Relaxed surfaces of GeSc2Mg3S4 (Cm)

Miller indices refer to the conventional cell with roughly a = 11.7 Å, b = 5.2 Å, c = 8.3 Å, beta = 135.1°. A slab's termination, or an adsorbate's site, needn't be the most stable one. Unless it was free, the lattice is the bulk crystal's, which may come from another functional.

A (010) slab (4 Ge, 12 Mg, 16 S and 8 Sc atoms), relaxed in r2SCAN:
40
Lattice="8.3862 0 0 0.0307 8.4201 0 0 0 22.8694" pbc="T T F"
Ge 8.401 8.392 7.165
S 3.426 1.689 7.405
S 6.739 3.451 7.389
S 1.698 4.896 7.408
Sc 0.797 2.399 7.534
Mg 7.592 5.884 7.546
S 4.907 6.685 7.494
Mg 5.884 0.8 7.574
Mg 2.495 7.568 7.577
Sc 4.173 4.176 7.696
Sc 8.367 8.348 9.935
Mg 3.391 1.662 10.034
Mg 6.683 3.367 10.013
Mg 1.703 5.025 10.027
S 5.836 0.74 10.135
S 0.766 2.478 10.084
S 7.581 5.857 10.128
Sc 4.982 6.634 10.103
Ge 4.195 4.179 10.234
S 2.551 7.602 10.153
Ge 8.403 8.389 12.635
S 3.372 1.647 12.741
S 6.729 3.392 12.716
S 1.658 4.95 12.735
Mg 5.88 0.815 12.843
Sc 0.774 2.423 12.766
Mg 7.599 5.872 12.836
S 4.974 6.688 12.785
Sc 4.159 4.138 12.934
Mg 2.505 7.578 12.857
Sc 8.382 8.386 15.174
Mg 3.383 1.674 15.323
Mg 6.672 3.358 15.292
Mg 1.706 5.011 15.296
Sc 5.005 6.609 15.335
S 0.698 2.475 15.376
S 5.876 0.686 15.462
S 7.634 5.899 15.464
S 2.561 7.661 15.481
Ge 4.192 4.182 15.704

A (40-1) slab (4 Ge, 12 Mg, 16 S and 8 Sc atoms), relaxed in r2SCAN with the first 20 atoms held:
40
Lattice="5.313 0 0 -2.6565 13.3226 0 0 0 22.9312" pbc="T T F"
Sc 2.656 0.051 10.131
Mg 2.656 5.367 10.134
S 2.656 8.095 10.146
S 0 10.698 10.1
Sc 2.656 10.795 10.147
Ge 0 0.036 10.159
Mg 0 2.685 10.179
S 2.656 2.698 10.179
S 0 5.307 10.181
Mg 0 8.002 10.166
Mg 0 0.036 12.784
Mg 2.656 2.671 12.817
S 0 2.765 12.796
S 2.656 5.368 12.75
Sc 0 5.465 12.797
Ge 0 8.028 12.809
Sc 2.656 8.043 12.781
Mg 0 10.677 12.83
S 2.656 10.69 12.829
S 0 13.299 12.831
Ge 2.656 5.348 7.237
S 2.656 0.044 7.402
S 0 2.696 7.496
S 2.656 10.653 7.464
Sc 2.656 2.808 7.623
Sc 0 5.397 7.608
Mg 2.656 8.008 7.619
S 0 8.081 7.58
Mg 0 10.679 7.614
Mg 2.656 13.317 7.61
Sc 2.656 0.112 15.342
Mg 2.656 10.638 15.331
Sc 0 2.73 15.35
Mg 2.656 5.342 15.365
S 0 5.37 15.41
Mg 0 8.06 15.356
S 2.656 13.296 15.378
S 2.656 8.032 15.541
S 0 10.754 15.556
Ge 2.656 2.668 15.742

A (20-3) slab (4 Ge, 12 Mg, 16 S and 8 Sc atoms), relaxed in r2SCAN with the first 20 atoms held:
40
Lattice="5.313 0 0 2.6565 13.2506 0 0 0 23.0532" pbc="T T F"
S 5.313 7.933 10.115
Mg 2.656 13.248 10.145
S 2.656 0.018 10.238
Mg 2.656 2.634 10.157
S 5.313 2.635 10.17
S 2.656 5.364 10.177
Mg 2.656 7.98 10.174
Ge 2.656 10.605 10.173
Sc 5.313 10.634 10.187
Sc 5.313 5.317 10.274
S 5.313 0.065 12.842
S 2.656 2.634 12.779
Mg 5.313 2.681 12.839
Ge 5.313 5.306 12.838
Mg 5.313 7.949 12.81
Mg 2.656 10.586 12.822
S 5.313 10.586 12.835
Sc 2.656 0.018 12.939
Sc 2.656 5.335 12.852
S 2.656 7.969 12.903
Ge 2.656 2.671 7.251
S 2.656 7.946 7.415
S 5.313 10.588 7.477
S 2.656 13.186 7.511
Mg 2.656 0.09 7.627
Sc 5.313 2.664 7.583
Mg 2.656 5.281 7.59
S 5.313 5.38 7.625
Mg 5.313 7.934 7.631
Sc 2.656 10.604 7.662
Sc 5.313 0.107 15.418
Mg 2.656 2.627 15.357
Mg 5.313 5.279 15.378
Sc 2.656 8 15.363
S 2.656 10.516 15.45
Mg 5.313 10.63 15.367
S 5.313 2.709 15.541
S 2.656 5.396 15.601
S 5.313 8.017 15.584
Ge 5.313 13.239 15.644

A (100) slab (3 Ge, 9 Mg, 12 S and 6 Sc atoms), relaxed in r2SCAN with the first 10 atoms held:
30
Lattice="5.313 0 0 0 8.4202 0 0 0 26.6299" pbc="T T F"
S 2.656 7.679 11.643
Mg 0 7.597 11.692
Mg 2.656 5.086 12.49
S 0 5.044 12.554
Mg 0 2.555 13.378
S 2.656 2.567 13.373
Ge 0 0.034 14.192
Sc 2.656 0.039 14.16
S 2.656 5.91 14.973
Sc 0 6.017 14.987
S 0 3.082 7.356
Mg 2.656 3.034 7.675
S 2.656 0.699 8.374
Mg 0 0.853 8.49
S 0 6.848 9.201
Mg 2.656 6.803 9.308
Sc 0 4.264 9.681
Ge 2.656 4.268 9.922
S 0 1.77 10.844
Sc 2.656 1.821 10.801
S 0 3.434 15.833
Mg 2.656 3.436 15.994
Mg 0 0.735 16.791
S 2.656 0.773 16.806
Mg 2.656 6.641 17.403
S 0 6.682 17.508
Sc 0 4.199 18.239
Ge 2.656 4.371 18.688
Sc 2.656 1.913 19.032
S 0 1.731 19.169
